Relaxed crystal structures

TlCuThSe3 (Cmcm), relaxed in PBE:
{"group": "Cmcm", "cell": {"a": 4.199, "b": 14.862, "c": 10.923}, "sites": [["Tl", "4c", 0, 0.2479, 0.25], ["Cu", "4c", 0, 0.5289, 0.25], ["Th", "4a", 0, 0, 0], ["Se", "4c", 0, 0.9313, 0.25], ["Se", "8f", 0, 0.373, 0.5683]]}

KCuZrSe3 (Cmcm), relaxed in PBE:
{"group": "Cmcm", "cell": {"a": 3.909, "b": 14.989, "c": 10.224}, "sites": [["K", "4c", 0, 0.2503, 0.25], ["Cu", "4c", 0, 0.5305, 0.25], ["Zr", "4a", 0, 0, 0], ["Se", "4c", 0, 0.9315, 0.25], ["Se", "8f", 0, 0.3786, 0.5543]]}

CsCuZrSe3 (Cmcm), relaxed in PBE:
{"group": "Cmcm", "cell": {"a": 3.944, "b": 16.305, "c": 10.272}, "sites": [["Cs", "4c", 0, 0.2537, 0.25], ["Cu", "4c", 0, 0.5306, 0.25], ["Zr", "4a", 0, 0, 0], ["Se", "4c", 0, 0.9404, 0.25], ["Se", "8f", 0, 0.3885, 0.552]]}

KCuThSe3 (Cmcm), relaxed in PBE:
{"group": "Cmcm", "cell": {"a": 4.222, "b": 14.854, "c": 10.944}, "sites": [["K", "4c", 0, 0.2526, 0.25], ["Cu", "4c", 0, 0.5282, 0.25], ["Th", "4a", 0, 0, 0], ["Se", "4c", 0, 0.9312, 0.25], ["Se", "8f", 0, 0.374, 0.5685]]}

CsCuThSe3 (Cmcm), relaxed in PBE:
{"group": "Cmcm", "cell": {"a": 4.26, "b": 16.217, "c": 10.981}, "sites": [["Cs", "4c", 0, 0.2565, 0.25], ["Cu", "4c", 0, 0.5294, 0.25], ["Th", "4a", 0, 0, 0], ["Se", "4c", 0, 0.941, 0.25], ["Se", "8f", 0, 0.3845, 0.5649]]}

KCuHfSe3 (Cmcm), relaxed in PBE:
{"group": "Cmcm", "cell": {"a": 3.889, "b": 14.975, "c": 10.188}, "sites": [["K", "4c", 0, 0.2503, 0.25], ["Cu", "4c", 0, 0.5321, 0.25], ["Hf", "4a", 0, 0, 0], ["Se", "4c", 0, 0.9324, 0.25], ["Se", "8f", 0, 0.3788, 0.5517]]}

BaCuScSe3 (Cmcm), relaxed in PBE:
{"group": "Cmcm", "cell": {"a": 4.076, "b": 13.979, "c": 10.279}, "sites": [["Ba", "4c", 0, 0.251, 0.25], ["Cu", "4c", 0, 0.5317, 0.25], ["Sc", "4a", 0, 0, 0], ["Se", "4c", 0, 0.9326, 0.25], ["Se", "8f", 0, 0.3708, 0.5531]]}

K2Cu2SnSe4 (Ibam), relaxed in PBE:
{"group": "Ibam", "cell": {"a": 5.516, "b": 12.423, "c": 14.161}, "sites": [["K", "8j", 0.236, 0.1226, 0], ["Cu", "8g", 0, 0.2346, 0.25], ["Sn", "4b", 0.5, 0, 0.25], ["Se", "16k", 0.236, 0.3675, 0.143]]}

NaCuZrSe3 (Cmcm), relaxed in PBE:
{"group": "Cmcm", "cell": {"a": 3.849, "b": 13.774, "c": 10.181}, "sites": [["Na", "4c", 0, 0.2423, 0.25], ["Cu", "4c", 0, 0.5287, 0.25], ["Zr", "4a", 0, 0, 0], ["Se", "4c", 0, 0.9188, 0.25], ["Se", "8f", 0, 0.3678, 0.5585]]}

RbCuZrSe3 (Cmcm), relaxed in PBE:
{"group": "Cmcm", "cell": {"a": 3.927, "b": 15.607, "c": 10.247}, "sites": [["Rb", "4c", 0, 0.2524, 0.25], ["Cu", "4c", 0, 0.5305, 0.25], ["Zr", "4a", 0, 0, 0], ["Se", "4c", 0, 0.9359, 0.25], ["Se", "8f", 0, 0.3836, 0.5532]]}

K2HfSe3 (Cmcm), relaxed in PBE:
{"group": "Cmcm", "cell": {"a": 12.654, "b": 8.797, "c": 7.158}, "sites": [["K", "8g", 0.338, 0.1654, 0.25], ["Hf", "4c", 0, 0.0871, 0.25], ["Se", "8e", 0.143, 0, 0], ["Se", "4c", 0, 0.3664, 0.25]]}
